Relaxed structures from a DFT study of these cases:
- HfI4 adsorbed on a full inhibitor layer of trimethoxy(propyl)silane (bound by Si(nPr)(OMe)3 → SiC5H13O2* + CH2O* + ½ H2; 2.0 per nm²) on bare W(110)
- the reaction HfI4 → HfI3* + I* at a full inhibitor layer of trimethoxy(propyl)silane (bound by Si(nPr)(OMe)3 → SiC5H13O2* + CH2O* + ½ H2; 2.0 per nm²) on bare W(110)
- the reaction [CH2O]* + HfI4 → I* + [CH2O]HfI3* at a full inhibitor layer of trimethoxy(propyl)silane (bound by Si(nPr)(OMe)3 → SiC5H13O2* + CH2O* + ½ H2; 2.0 per nm²) on bare W(110)
- HfI4 adsorbed on a full inhibitor layer of trimethoxy(propyl)silane (bound by Si(nPr)(OMe)3 → SiC5H13O2* + CH2O* + ½ H2; 2.0 per nm²), less one molecule per cell, on bare W(110)
- the reaction HfI4 → HfI3* + I* at a full inhibitor layer of trimethoxy(propyl)silane (bound by Si(nPr)(OMe)3 → SiC5H13O2* + CH2O* + ½ H2; 2.0 per nm²), less one molecule per cell, on bare W(110)

They can include metastable forms and reference structures, such as a clean host or a free molecule. Learned potentials proposed many of the starting structures, and made any amorphous part.

A slab (C18H45HfI4O9Si3W84), relaxed in r2SCAN+rVV10 with the first 42 atoms held:
164
Lattice="12.9382 0 0 -5.9863 11.47 0 0 0 30" pbc="T T F"
W 3.862 0.273 6
W 11.586 0.819 6
W 6.373 1.365 6
W 1.159 1.912 6
W 8.883 2.458 6
W 3.669 3.004 6
W -1.545 3.55 6
W 6.179 4.096 6
W 0.965 4.643 6
W 8.69 5.189 6
W 3.476 5.735 6
W -1.738 6.281 6
W 5.986 6.827 6
W 0.772 7.374 6
W 8.497 7.92 6
W 3.283 8.466 6
W -1.931 9.012 6
W 5.793 9.558 6
W 0.579 10.104 6
W -4.635 10.651 6
W 3.09 11.197 6
W 0 0 8.235
W 7.724 0.546 8.235
W 2.51 1.092 8.235
W 10.235 1.639 8.235
W 5.021 2.185 8.235
W -0.193 2.731 8.235
W 7.531 3.277 8.235
W 2.317 3.823 8.235
W 10.042 4.37 8.235
W 4.828 4.916 8.235
W -0.386 5.462 8.235
W 7.338 6.008 8.235
W 2.124 6.554 8.235
W -3.09 7.101 8.235
W 4.635 7.647 8.235
W -0.579 8.193 8.235
W 7.145 8.739 8.235
W 1.931 9.285 8.235
W -3.283 9.832 8.235
W 4.441 10.378 8.235
W -0.772 10.924 8.235
W 11.594 0.814 10.448
W -4.622 10.644 10.417
W 3.868 0.278 10.483
W 6.377 1.366 10.477
W 1.152 1.924 10.477
W 8.873 2.465 10.472
W 3.672 2.995 10.477
W -1.552 3.52 10.492
W 6.17 4.103 10.489
W 0.961 4.653 10.453
W 8.694 5.187 10.492
W 3.486 5.734 10.493
W -1.741 6.276 10.462
W 5.991 6.824 10.452
W 0.806 7.377 10.451
W 8.496 7.907 10.477
W 3.274 8.467 10.496
W -1.931 9.004 10.463
W 5.773 9.556 10.469
W 0.571 10.113 10.475
W 3.085 11.197 10.493
W 7.709 0.528 12.62
W 10.087 4.411 12.646
W 4.808 4.953 12.64
W -0.369 5.421 12.589
W -0.544 8.134 12.581
W 7.18 8.742 12.62
W -3.299 9.83 12.63
W 6.976 11.407 12.56
W 2.455 1.071 12.671
W 10.198 1.617 12.73
W 5.004 2.174 12.697
W -0.199 2.744 12.688
W 7.496 3.284 12.662
W 2.323 3.807 12.694
W 7.325 6.027 12.709
W 2.116 6.509 12.744
W -3.051 7.169 12.719
W 4.57 7.69 12.713
W 1.926 9.32 12.696
W 4.471 10.408 12.693
W -0.793 10.927 12.662
O 11.662 1.83 14.327
C -1.956 8.574 14.334
O -2.042 10.017 14.284
C 11.682 0.393 14.357
O 8.565 6.547 14.383
C 7.451 7.39 14.473
H -0.838 8.354 14.547
H 12.766 0.09 14.577
H 7.746 8.476 14.636
Si 9.248 2.639 14.84
O 2.542 1.081 14.862
O 4.757 2.382 14.875
Si 3.041 2.759 14.85
O 7.624 3.175 14.889
O 10.003 4.191 14.859
O 2.208 6.654 14.932
Si 3.395 7.928 14.941
O 2.256 9.27 14.86
H 11.143 0.017 15.228
H -2.448 8.199 15.238
H 6.773 7.078 15.264
H 6.203 4.509 15.507
H 0.227 6.729 15.513
H 0.729 10.479 15.477
H -4.299 10.808 15.507
H 6.333 1.313 15.602
H -0.986 4.172 15.559
H -1.837 5.741 15.587
H 4.77 0.463 15.683
H 5.942 9.381 15.665
C 5.271 1.426 15.808
C -1.941 4.669 15.76
H 1.075 5.2 15.791
C 1.174 6.284 15.832
C 1.258 9.595 15.832
C 1.98 0.308 15.913
C 7.152 4.111 15.868
H 0.542 8.78 15.946
H 7.871 4.924 15.987
H 1.106 0.812 16.339
H 3.269 11.379 16.302
H 3.574 5.21 16.487
C 9.611 2.015 16.588
H 2.723 0.155 16.701
H 10.7 1.945 16.699
C 2.742 3.224 16.668
H 5.121 1.795 16.828
H 1.682 3.477 16.795
H 7.003 3.586 16.816
H -2.252 4.49 16.791
H 1.418 6.608 16.847
C 3.853 8.037 16.802
C 6.029 9.291 16.752
H 1.723 9.797 16.795
H 7.875 0.779 16.916
H 5.822 7.137 16.883
C 8.964 0.7 17.003
H 7.088 9.295 17.012
H 4.671 4.033 17.153
C 3.627 4.361 17.176
C 5.315 8.04 17.241
H 3.408 8.967 17.177
H 5.574 10.181 17.198
H 2.904 2.338 17.296
H 9.293 2.808 17.28
H 3.318 7.232 17.316
I -3.6 7.393 17.952
H 5.371 7.994 18.335
C 9.319 0.297 18.43
H 10.402 0.207 18.551
C 3.278 4.798 18.593
H 2.25 5.167 18.651
H 2.886 10.809 18.712
I -0.705 10.546 18.822
H 3.941 5.591 18.949
H 8.971 1.047 19.144
H 3.359 3.958 19.287
Hf -2.969 9.369 19.646
I -4.945 11.17 19.692
I -2.61 8.354 22.083

A slab (C18H45HfI4O9Si3W84), relaxed in r2SCAN+rVV10 with the first 42 atoms held:
164
Lattice="12.9382 0 0 -5.9863 11.47 0 0 0 30" pbc="T T F"
W 3.862 0.273 6
W 11.586 0.819 6
W 6.373 1.365 6
W 1.159 1.912 6
W 8.883 2.458 6
W 3.669 3.004 6
W -1.545 3.55 6
W 6.179 4.096 6
W 0.965 4.643 6
W 8.69 5.189 6
W 3.476 5.735 6
W -1.738 6.281 6
W 5.986 6.827 6
W 0.772 7.374 6
W 8.497 7.92 6
W 3.283 8.466 6
W -1.931 9.012 6
W 5.793 9.558 6
W 0.579 10.104 6
W -4.635 10.651 6
W 3.09 11.197 6
W 0 0 8.235
W 7.724 0.546 8.235
W 2.51 1.092 8.235
W 10.235 1.639 8.235
W 5.021 2.185 8.235
W -0.193 2.731 8.235
W 7.531 3.277 8.235
W 2.317 3.823 8.235
W 10.042 4.37 8.235
W 4.828 4.916 8.235
W -0.386 5.462 8.235
W 7.338 6.008 8.235
W 2.124 6.554 8.235
W -3.09 7.101 8.235
W 4.635 7.647 8.235
W -0.579 8.193 8.235
W 7.145 8.739 8.235
W 1.931 9.285 8.235
W -3.283 9.832 8.235
W 4.441 10.378 8.235
W -0.772 10.924 8.235
W 5.997 6.821 10.441
W -4.62 10.643 10.416
W 3.869 0.277 10.483
W 11.59 0.815 10.451
W 6.376 1.364 10.478
W 1.15 1.925 10.476
W 8.872 2.466 10.472
W 3.671 2.994 10.475
W -1.553 3.524 10.497
W 6.171 4.103 10.487
W 0.958 4.652 10.455
W 8.698 5.187 10.498
W 3.483 5.731 10.488
W -1.741 6.278 10.469
W 0.806 7.376 10.454
W 8.499 7.907 10.481
W 3.272 8.468 10.487
W -1.93 9.002 10.469
W 5.778 9.56 10.463
W 0.57 10.112 10.478
W 3.084 11.196 10.492
W 7.71 0.528 12.623
W 4.807 4.948 12.633
W -0.37 5.421 12.597
W -0.537 8.134 12.593
W 7.179 8.743 12.621
W -3.301 9.832 12.633
W 6.981 11.41 12.554
W 2.455 1.074 12.67
W 10.2 1.616 12.716
W 4.999 2.171 12.696
W -0.209 2.742 12.698
W 7.491 3.286 12.658
W 2.318 3.808 12.689
W 10.087 4.414 12.662
W 7.327 6.033 12.713
W 2.116 6.506 12.741
W -3.053 7.172 12.737
W 4.589 7.683 12.659
W 1.936 9.317 12.696
W 4.479 10.408 12.694
W -0.79 10.927 12.668
C 11.685 0.36 14.344
O 11.632 1.798 14.333
C -1.945 8.576 14.339
O -2.045 10.019 14.287
O 8.527 6.571 14.412
C 7.401 7.399 14.485
H 12.779 0.085 14.562
H -0.82 8.377 14.556
H 7.676 8.496 14.646
Si 9.175 2.627 14.82
Si 3.042 2.767 14.843
O 2.539 1.089 14.86
O 4.754 2.384 14.882
O 7.563 3.194 14.895
O 9.959 4.156 14.895
O 2.268 6.646 14.944
Si 3.473 7.891 14.862
O 2.395 9.268 14.858
H -2.432 8.198 15.243
H 5.18 11.424 15.215
H 6.716 7.093 15.278
H 6.22 4.663 15.365
H -4.295 10.815 15.505
H 0.377 7.154 15.629
H 4.783 0.452 15.666
H 6.327 1.338 15.66
H -1.086 4.12 15.734
H -1.921 5.698 15.707
C 5.254 1.425 15.823
C 7.09 4.186 15.82
H 0.855 5.45 15.787
H 0.562 9.545 15.788
C 1.984 0.315 15.91
C -2.048 4.625 15.865
C 1.203 6.481 15.871
C 1.612 9.814 15.918
H 1.696 10.904 15.883
H 7.865 4.934 15.998
H 9.47 0.68 16.239
H 1.115 0.819 16.347
H 5.833 9.312 16.34
C 9.549 1.752 16.459
H 3.488 5.25 16.487
C 2.694 3.255 16.642
C 4.187 7.945 16.617
H 2.735 0.158 16.691
H 10.611 1.919 16.673
H 1.629 3.512 16.717
H 6.804 3.694 16.749
H 4.864 7.089 16.738
H 4.311 10.102 16.679
H 5.052 1.777 16.839
H 10.5 4.443 16.87
H 1.561 6.67 16.886
H 1.974 9.447 16.881
C 4.928 9.239 16.956
H 4.603 4.095 17.164
C 3.552 4.401 17.172
H 2.828 2.377 17.289
H 3.386 7.782 17.352
H 7.663 1.839 17.518
C 8.722 2.036 17.715
I -3.93 8.104 17.76
H 8.788 3.094 17.99
C 5.286 9.347 18.433
H 9.079 0.112 18.644
C 3.167 4.826 18.584
H 2.119 5.134 18.628
H 5.862 10.251 18.644
H 5.88 8.488 18.754
C 9.177 1.174 18.888
H 3.779 5.659 18.939
I -0.512 10.619 18.851
H 4.383 9.374 19.049
H 10.228 1.358 19.125
H 3.288 3.996 19.286
Hf -2.96 9.809 19.587
I 1.448 0.485 19.835
H 8.587 1.367 19.787
I -2.799 8.55 21.93

A slab (C18H45O9Si3W84), relaxed in r2SCAN+rVV10 with the first 42 atoms held:
159
Lattice="12.9382 0 0 -5.9863 11.47 0 0 0 27.5" pbc="T T F"
W 3.862 0.273 6
W 11.586 0.819 6
W 6.373 1.365 6
W 1.159 1.912 6
W 8.883 2.458 6
W 3.669 3.004 6
W -1.545 3.55 6
W 6.179 4.096 6
W 0.965 4.643 6
W 8.69 5.189 6
W 3.476 5.735 6
W -1.738 6.281 6
W 5.986 6.827 6
W 0.772 7.374 6
W 8.497 7.92 6
W 3.283 8.466 6
W -1.931 9.012 6
W 5.793 9.558 6
W 0.579 10.104 6
W -4.635 10.651 6
W 3.09 11.197 6
W 0 0 8.235
W 7.724 0.546 8.235
W 2.51 1.092 8.235
W 10.235 1.639 8.235
W 5.021 2.185 8.235
W -0.193 2.731 8.235
W 7.531 3.277 8.235
W 2.317 3.823 8.235
W 10.042 4.37 8.235
W 4.828 4.916 8.235
W -0.386 5.462 8.235
W 7.338 6.008 8.235
W 2.124 6.554 8.235
W -3.09 7.101 8.235
W 4.635 7.647 8.235
W -0.579 8.193 8.235
W 7.145 8.739 8.235
W 1.931 9.285 8.235
W -3.283 9.832 8.235
W 4.441 10.378 8.235
W -0.772 10.924 8.235
W 11.591 0.815 10.45
W 5.997 6.82 10.439
W -4.62 10.643 10.416
W 3.869 0.277 10.485
W 6.375 1.364 10.479
W 1.151 1.925 10.477
W 8.871 2.466 10.47
W 3.672 2.994 10.476
W -1.553 3.524 10.496
W 6.171 4.104 10.489
W 0.958 4.652 10.455
W 8.697 5.187 10.497
W 3.482 5.731 10.489
W -1.741 6.278 10.469
W 0.805 7.375 10.457
W 8.498 7.906 10.48
W 3.271 8.469 10.485
W -1.929 9.002 10.47
W 5.779 9.56 10.462
W 0.57 10.112 10.478
W 3.085 11.197 10.491
W 7.709 0.53 12.622
W 4.807 4.948 12.635
W -0.367 5.42 12.598
W -0.538 8.132 12.599
W 7.18 8.742 12.621
W -3.3 9.83 12.632
W 6.982 11.408 12.554
W 2.456 1.075 12.673
W 10.199 1.617 12.715
W 5 2.172 12.7
W -0.206 2.741 12.696
W 7.493 3.286 12.658
W 2.318 3.809 12.692
W 10.087 4.413 12.658
W 7.327 6.036 12.716
W 2.117 6.507 12.745
W -3.051 7.171 12.735
W 4.592 7.685 12.651
W 1.934 9.319 12.692
W 4.478 10.409 12.691
W -0.789 10.925 12.67
C 11.681 0.361 14.34
O 11.638 1.799 14.329
O -2.054 10.016 14.292
O 8.541 6.562 14.408
C -1.96 8.572 14.353
C 7.42 7.398 14.492
H 12.773 0.078 14.558
H -0.84 8.368 14.575
H 7.704 8.491 14.649
Si 9.191 2.626 14.816
Si 3.046 2.768 14.839
Si 3.487 7.912 14.849
O 2.553 1.086 14.879
O 4.759 2.383 14.896
O 7.577 3.187 14.9
O 9.971 4.159 14.897
O 2.407 9.286 14.86
O 2.29 6.666 14.964
H 5.173 11.433 15.211
H 6.74 7.09 15.288
H -2.458 8.195 15.253
H 6.226 4.648 15.369
H -4.318 10.837 15.532
H 4.792 0.445 15.66
H 6.33 1.345 15.68
H -1.045 4.088 15.667
H -1.858 5.675 15.684
H 0.448 7.293 15.685
C 5.255 1.42 15.832
C 7.104 4.181 15.821
C -1.996 4.604 15.837
H 0.812 5.56 15.818
H 1.747 10.978 15.806
C 1.938 0.349 15.922
C 1.232 6.563 15.905
H 5.796 9.352 15.919
H 0.621 9.612 15.857
C 1.676 9.893 15.919
H 7.874 4.936 15.988
H 9.497 0.692 16.265
H 1.041 0.865 16.284
C 9.58 1.767 16.464
H 3.526 5.266 16.451
C 2.689 3.294 16.629
H 4.909 7.063 16.641
C 4.284 7.963 16.569
H 10.646 1.936 16.66
H 1.635 3.595 16.683
H 2.64 0.222 16.751
H 6.826 3.694 16.755
C 5.153 9.202 16.794
H 4.513 10.091 16.849
H 5.042 1.763 16.851
H 10.586 4.415 16.854
H 1.619 6.721 16.914
H 2.092 9.59 16.883
H 4.626 4.091 17.117
C 3.583 4.421 17.141
H 2.785 2.427 17.295
H 3.545 7.87 17.376
H 7.712 1.868 17.549
C 8.772 2.076 17.725
H 8.834 3.142 17.972
H 6.697 8.273 17.991
C 6.01 9.121 18.05
H 6.607 10.027 18.19
C 3.237 4.865 18.557
H 2.197 5.199 18.622
H 9.171 0.182 18.699
C 9.251 1.251 18.915
H 3.876 5.686 18.892
H 5.393 8.985 18.942
H 10.301 1.46 19.137
H 3.354 4.039 19.264
H 8.669 1.458 19.816

A slab (C18H45HfI4O9Si3W84), relaxed in r2SCAN+rVV10 with the first 42 atoms held:
164
Lattice="12.9382 0 0 -5.9863 11.47 0 0 0 30" pbc="T T F"
W 3.862 0.273 6
W 11.586 0.819 6
W 6.373 1.365 6
W 1.159 1.912 6
W 8.883 2.458 6
W 3.669 3.004 6
W -1.545 3.55 6
W 6.179 4.096 6
W 0.965 4.643 6
W 8.69 5.189 6
W 3.476 5.735 6
W -1.738 6.281 6
W 5.986 6.827 6
W 0.772 7.374 6
W 8.497 7.92 6
W 3.283 8.466 6
W -1.931 9.012 6
W 5.793 9.558 6
W 0.579 10.104 6
W -4.635 10.651 6
W 3.09 11.197 6
W 0 0 8.235
W 7.724 0.546 8.235
W 2.51 1.092 8.235
W 10.235 1.639 8.235
W 5.021 2.185 8.235
W -0.193 2.731 8.235
W 7.531 3.277 8.235
W 2.317 3.823 8.235
W 10.042 4.37 8.235
W 4.828 4.916 8.235
W -0.386 5.462 8.235
W 7.338 6.008 8.235
W 2.124 6.554 8.235
W -3.09 7.101 8.235
W 4.635 7.647 8.235
W -0.579 8.193 8.235
W 7.145 8.739 8.235
W 1.931 9.285 8.235
W -3.283 9.832 8.235
W 4.441 10.378 8.235
W -0.772 10.924 8.235
W 0.813 7.369 10.432
W -4.619 10.639 10.431
W 3.865 0.271 10.486
W 11.59 0.813 10.456
W 6.372 1.365 10.466
W 1.152 1.924 10.498
W 8.87 2.477 10.464
W 3.657 2.978 10.475
W -1.553 3.537 10.501
W 6.158 4.09 10.452
W 0.956 4.63 10.456
W 8.705 5.212 10.496
W 3.478 5.722 10.472
W -1.757 6.284 10.468
W 5.986 6.836 10.463
W 8.509 7.914 10.519
W 3.294 8.494 10.489
W -1.945 8.995 10.482
W 5.791 9.552 10.474
W 0.586 10.111 10.469
W 3.079 11.21 10.494
W -0.518 8.152 12.515
W 7.713 0.502 12.608
W 7.491 3.334 12.618
W 4.814 4.93 12.583
W -0.417 5.401 12.608
W 7.263 6.024 12.626
W 2.155 6.594 12.567
W -0.775 10.936 12.645
W 6.969 11.388 12.572
W 2.439 1.093 12.713
W 10.18 1.627 12.704
W 5.012 2.145 12.668
W -0.246 2.724 12.694
W 10.054 4.455 12.694
W 4.614 7.627 12.686
W 7.22 8.711 12.664
W -3.296 9.843 12.658
W 2.325 3.799 12.776
W 1.956 9.314 12.766
W 4.464 10.393 12.776
W -2.961 7.209 13.046
O -1.877 9.972 14.234
O 11.615 1.865 14.313
H -0.401 8.468 14.336
C 11.638 0.426 14.355
H 12.739 0.139 14.515
C 7.504 7.179 14.509
C -1.62 8.56 14.461
H 7.271 8.273 14.724
O 4.922 2.175 14.847
Si 9.071 2.523 14.807
O 7.461 3.069 14.816
Si 3.274 2.704 14.879
O 9.841 4.056 14.891
I 1.174 5.453 14.872
O 8.878 6.966 14.91
O 4.51 7.66 14.905
Si 3.889 9.255 14.933
O 2.575 1.123 15.04
O 2.169 9.026 15.024
H 6.344 0.744 15.152
H 6.851 6.669 15.224
H 11.201 0.099 15.295
H 6.056 4.467 15.283
H 4.267 5.694 15.363
H 0.668 1.728 15.627
H -1.793 5.442 15.551
H -1.343 8.564 15.577
H 0.371 9.809 15.645
C 5.46 1.125 15.665
C 6.956 4.049 15.73
H 4.729 0.324 15.777
H -4.907 11.463 15.842
C 1.448 1.013 15.91
C -2.214 4.487 15.9
H 7.698 4.831 15.88
C 4.314 6.651 15.887
H -1.349 3.824 16.006
C 1.386 9.698 16.018
H 1.778 10.699 16.215
H 9.114 0.689 16.358
H 3.374 6.812 16.42
Hf -2.846 7.466 16.411
H 6.462 10.121 16.384
C 9.393 1.737 16.487
H 5.736 1.527 16.639
H 10.483 1.727 16.617
C 3.073 3.404 16.644
H 3.381 4.451 16.649
H 5.146 6.651 16.598
H 6.722 3.578 16.683
C 4.356 9.696 16.718
H 1.993 3.445 16.825
H 1.756 1.194 16.94
H 10.205 4.573 16.857
H 6.154 8.505 16.946
H 1.381 9.112 16.938
H 4.027 10.695 17.005
C 5.838 9.543 17.075
H 3.771 9.014 17.352
I -2.966 9.939 17.517
H 3.652 1.617 17.765
H 7.668 2.031 17.751
C 8.738 2.257 17.773
C 3.736 2.706 17.838
H 4.808 2.927 17.841
H 8.812 3.345 17.853
I -0.572 6.736 17.905
I 8.226 6.482 18.24
C 6.119 9.98 18.507
H 5.9 11.043 18.639
H 7.16 9.808 18.783
H 9.259 0.535 18.993
C 9.353 1.624 19.016
H 10.417 1.862 19.086
H 2.065 2.928 19.203
C 3.13 3.172 19.158
H 5.49 9.425 19.208
H 3.222 4.255 19.267
H 8.871 1.984 19.927
H 3.619 2.702 20.014

A slab (C18H45HfI4O9Si3W84), relaxed in r2SCAN+rVV10 with the first 42 atoms held:
164
Lattice="12.9382 0 0 -5.9863 11.47 0 0 0 30" pbc="T T F"
W 3.862 0.273 6
W 11.586 0.819 6
W 6.373 1.365 6
W 1.159 1.912 6
W 8.883 2.458 6
W 3.669 3.004 6
W -1.545 3.55 6
W 6.179 4.096 6
W 0.965 4.643 6
W 8.69 5.189 6
W 3.476 5.735 6
W -1.738 6.281 6
W 5.986 6.827 6
W 0.772 7.374 6
W 8.497 7.92 6
W 3.283 8.466 6
W -1.931 9.012 6
W 5.793 9.558 6
W 0.579 10.104 6
W -4.635 10.651 6
W 3.09 11.197 6
W 0 0 8.235
W 7.724 0.546 8.235
W 2.51 1.092 8.235
W 10.235 1.639 8.235
W 5.021 2.185 8.235
W -0.193 2.731 8.235
W 7.531 3.277 8.235
W 2.317 3.823 8.235
W 10.042 4.37 8.235
W 4.828 4.916 8.235
W -0.386 5.462 8.235
W 7.338 6.008 8.235
W 2.124 6.554 8.235
W -3.09 7.101 8.235
W 4.635 7.647 8.235
W -0.579 8.193 8.235
W 7.145 8.739 8.235
W 1.931 9.285 8.235
W -3.283 9.832 8.235
W 4.441 10.378 8.235
W -0.772 10.924 8.235
W 0.805 7.374 10.439
W -4.621 10.638 10.424
W 3.864 0.274 10.489
W 11.594 0.808 10.457
W 6.37 1.367 10.472
W 1.155 1.927 10.497
W 8.871 2.474 10.474
W 3.658 2.987 10.482
W -1.551 3.525 10.492
W 6.168 4.109 10.479
W 0.954 4.631 10.458
W 8.684 5.187 10.472
W 3.481 5.727 10.482
W -1.759 6.271 10.455
W 5.989 6.834 10.479
W 8.494 7.911 10.483
W 3.297 8.49 10.49
W -1.927 9.016 10.454
W 5.789 9.555 10.473
W 0.584 10.115 10.472
W 3.08 11.208 10.5
W -0.526 8.164 12.535
W 7.708 0.506 12.614
W 7.495 3.329 12.639
W 4.834 4.935 12.597
W -0.416 5.387 12.597
W 2.147 6.59 12.578
W -3.031 7.146 12.648
W 6.975 11.383 12.571
W 2.457 1.087 12.7
W 10.177 1.624 12.715
W 5.022 2.154 12.677
W -0.24 2.711 12.698
W 10.048 4.448 12.685
W 7.353 6.079 12.73
W 4.614 7.632 12.696
W 7.204 8.724 12.67
W 1.92 9.306 12.746
W -3.297 9.839 12.653
W -0.789 10.925 12.658
W 2.324 3.803 12.786
W 4.454 10.394 12.799
O 11.641 1.834 14.329
C -1.914 8.519 14.271
O -2.033 9.958 14.297
C 11.686 0.394 14.362
H 12.792 0.122 14.52
H -0.808 8.283 14.519
C 7.398 7.288 14.66
H 6.98 8.346 14.714
Si 9.149 2.538 14.828
O 7.528 3.082 14.835
O 4.938 2.194 14.875
Si 3.27 2.674 14.868
O 9.915 4.067 14.868
I 1.089 5.476 14.912
O 4.419 7.694 14.937
Si 3.769 9.282 14.942
O 2.647 1.055 14.96
O 2.047 9.004 14.956
H 6.596 6.722 15.143
H -2.442 8.081 15.124
H 6.344 0.744 15.161
H 11.26 0.038 15.298
H 4.351 5.721 15.441
H 6.036 4.297 15.511
H -2.092 5.748 15.486
H 0.174 9.653 15.496
C 5.468 1.133 15.683
O 8.461 7.335 15.701
H 4.733 0.333 15.793
H 0.769 1.379 15.802
C 7.041 4.003 15.808
H 7.685 4.883 15.846
H -4.622 11.155 15.755
C 1.644 0.727 15.911
C -2.399 4.789 15.901
C 4.264 6.693 15.934
C 1.165 9.562 15.935
H 1.498 10.558 16.237
H -1.514 4.269 16.277
H 10.162 1.002 16.437
H 3.279 6.763 16.402
C 9.343 1.72 16.52
H 8.432 1.106 16.59
C 3 3.339 16.636
H 3.17 4.418 16.61
H 5.758 1.525 16.658
H 9.84 4.916 16.742
H 5.04 6.798 16.699
H 1.924 3.245 16.831
H 7.015 3.517 16.785
H 1.128 8.907 16.807
C 4 9.675 16.786
H 2.052 0.838 16.914
H 6.008 8.839 16.942
H 3.517 10.608 17.074
H 3.38 8.893 17.248
H 5.923 10.547 17.289
Hf -3.771 7.43 17.439
C 5.385 9.602 17.429
H 4.831 3.052 17.742
C 9.523 2.476 17.843
C 3.775 2.779 17.833
H 3.744 1.685 17.858
H 10.507 2.952 17.865
H 8.795 3.284 17.945
I -1.138 6.964 18.102
I -3.913 9.878 18.545
C 5.258 9.29 18.918
H 10.166 0.763 19.002
C 9.403 1.544 19.042
I 7.486 5.956 18.963
H 8.427 1.051 19.06
C 3.235 3.327 19.15
H 4.797 8.309 19.058
H 3.274 4.42 19.16
H 2.191 3.035 19.292
H 6.221 9.281 19.428
H 4.617 10.024 19.41
H 9.525 2.084 19.983
H 3.805 2.961 20.006

A slab (C18H45O9Si3W84), relaxed in r2SCAN+rVV10 with the first 42 atoms held:
159
Lattice="12.9382 0 0 -5.9863 11.47 0 0 0 27.5" pbc="T T F"
W 3.862 0.273 6
W 11.586 0.819 6
W 6.373 1.365 6
W 1.159 1.912 6
W 8.883 2.458 6
W 3.669 3.004 6
W -1.545 3.55 6
W 6.179 4.096 6
W 0.965 4.643 6
W 8.69 5.189 6
W 3.476 5.735 6
W -1.738 6.281 6
W 5.986 6.827 6
W 0.772 7.374 6
W 8.497 7.92 6
W 3.283 8.466 6
W -1.931 9.012 6
W 5.793 9.558 6
W 0.579 10.104 6
W -4.635 10.651 6
W 3.09 11.197 6
W 0 0 8.235
W 7.724 0.546 8.235
W 2.51 1.092 8.235
W 10.235 1.639 8.235
W 5.021 2.185 8.235
W -0.193 2.731 8.235
W 7.531 3.277 8.235
W 2.317 3.823 8.235
W 10.042 4.37 8.235
W 4.828 4.916 8.235
W -0.386 5.462 8.235
W 7.338 6.008 8.235
W 2.124 6.554 8.235
W -3.09 7.101 8.235
W 4.635 7.647 8.235
W -0.579 8.193 8.235
W 7.145 8.739 8.235
W 1.931 9.285 8.235
W -3.283 9.832 8.235
W 4.441 10.378 8.235
W -0.772 10.924 8.235
W 0.951 4.639 10.436
W 0.803 7.382 10.444
W -4.621 10.643 10.414
W 3.871 0.273 10.488
W 11.589 0.813 10.458
W 6.375 1.362 10.484
W 1.151 1.921 10.479
W 8.871 2.466 10.477
W 3.668 2.986 10.472
W -1.552 3.524 10.491
W 6.175 4.102 10.483
W 8.691 5.191 10.489
W 3.482 5.733 10.466
W -1.741 6.279 10.463
W 5.977 6.833 10.468
W 8.495 7.905 10.483
W 3.294 8.494 10.498
W -1.929 9.003 10.471
W 5.784 9.558 10.465
W 0.579 10.108 10.492
W 3.08 11.208 10.503
W 7.714 0.511 12.636
W 10.096 4.425 12.639
W 4.808 4.921 12.602
W -0.353 5.421 12.595
W 2.12 6.52 12.571
W -0.539 8.12 12.6
W 7.176 8.747 12.614
W -3.308 9.832 12.63
W 6.967 11.406 12.565
W 2.456 1.077 12.681
W 10.201 1.633 12.745
W 5.003 2.163 12.698
W -0.199 2.757 12.69
W 7.493 3.283 12.662
W 2.318 3.816 12.681
W 7.345 6.022 12.713
W -3.055 7.172 12.73
W 4.591 7.623 12.692
W 1.932 9.292 12.746
W -0.792 10.919 12.673
W 4.452 10.404 12.791
O 11.69 1.892 14.339
O -2.044 9.98 14.285
C 11.735 0.463 14.375
O 8.525 6.556 14.411
C -1.953 8.533 14.354
H -0.091 0.186 14.534
C 7.396 7.382 14.483
H -0.844 8.303 14.594
H 7.662 8.474 14.658
Si 9.256 2.708 14.838
Si 3.056 2.772 14.816
O 2.562 1.104 14.913
O 4.764 2.404 14.931
O 7.622 3.226 14.874
O 10.015 4.25 14.872
O 4.394 7.629 14.927
Si 3.821 9.254 14.905
O 2.104 9 15.015
H -2.467 8.166 15.248
H 11.272 0.1 15.288
H -1.508 5.653 15.315
H 6.7 7.061 15.259
H 6.183 4.561 15.424
H 4.274 5.665 15.493
H 4.809 0.431 15.608
H 6.346 1.331 15.644
H 0.272 9.677 15.637
H 2.76 6.571 15.65
H -4.092 10.814 15.698
C 5.273 1.398 15.819
C 7.095 4.135 15.844
C -1.95 4.768 15.778
C 3.846 6.628 15.777
C 1.316 9.76 15.932
H 1.596 10.818 15.895
C 1.997 0.388 15.997
H -1.163 4.03 15.958
H 7.815 4.933 16.04
H 2.182 4.538 16.212
H 6.403 9.945 16.153
H 1.015 0.792 16.268
H 10.362 1.285 16.514
C 9.477 1.923 16.545
C 2.485 3.518 16.471
H 8.624 1.229 16.598
H 1.542 3.012 16.719
H -2.438 5.048 16.714
C 4.303 9.75 16.675
H 6.862 3.583 16.758
H 4.094 6.861 16.818
H 2.657 0.453 16.868
H 5.079 1.691 16.854
H 1.456 9.373 16.945
H 4.014 10.785 16.878
H 6.012 8.474 16.993
C 5.793 9.546 16.972
H 4.387 3.933 17.416
H 3.709 9.145 17.374
C 3.396 3.56 17.7
C 9.526 2.739 17.847
H 8.86 3.605 17.805
H 10.533 3.141 17.982
H 3.553 2.549 18.09
C 6.233 10.184 18.284
H 6.069 11.265 18.266
H 2.692 5.463 18.467
H 7.294 10.01 18.481
C 2.826 4.435 18.813
H 8.136 1.509 18.968
H 9.819 1.018 19.135
C 9.159 1.885 19.057
H 1.847 4.067 19.13
H 5.662 9.782 19.125
H 3.479 4.456 19.689
H 9.231 2.45 19.989
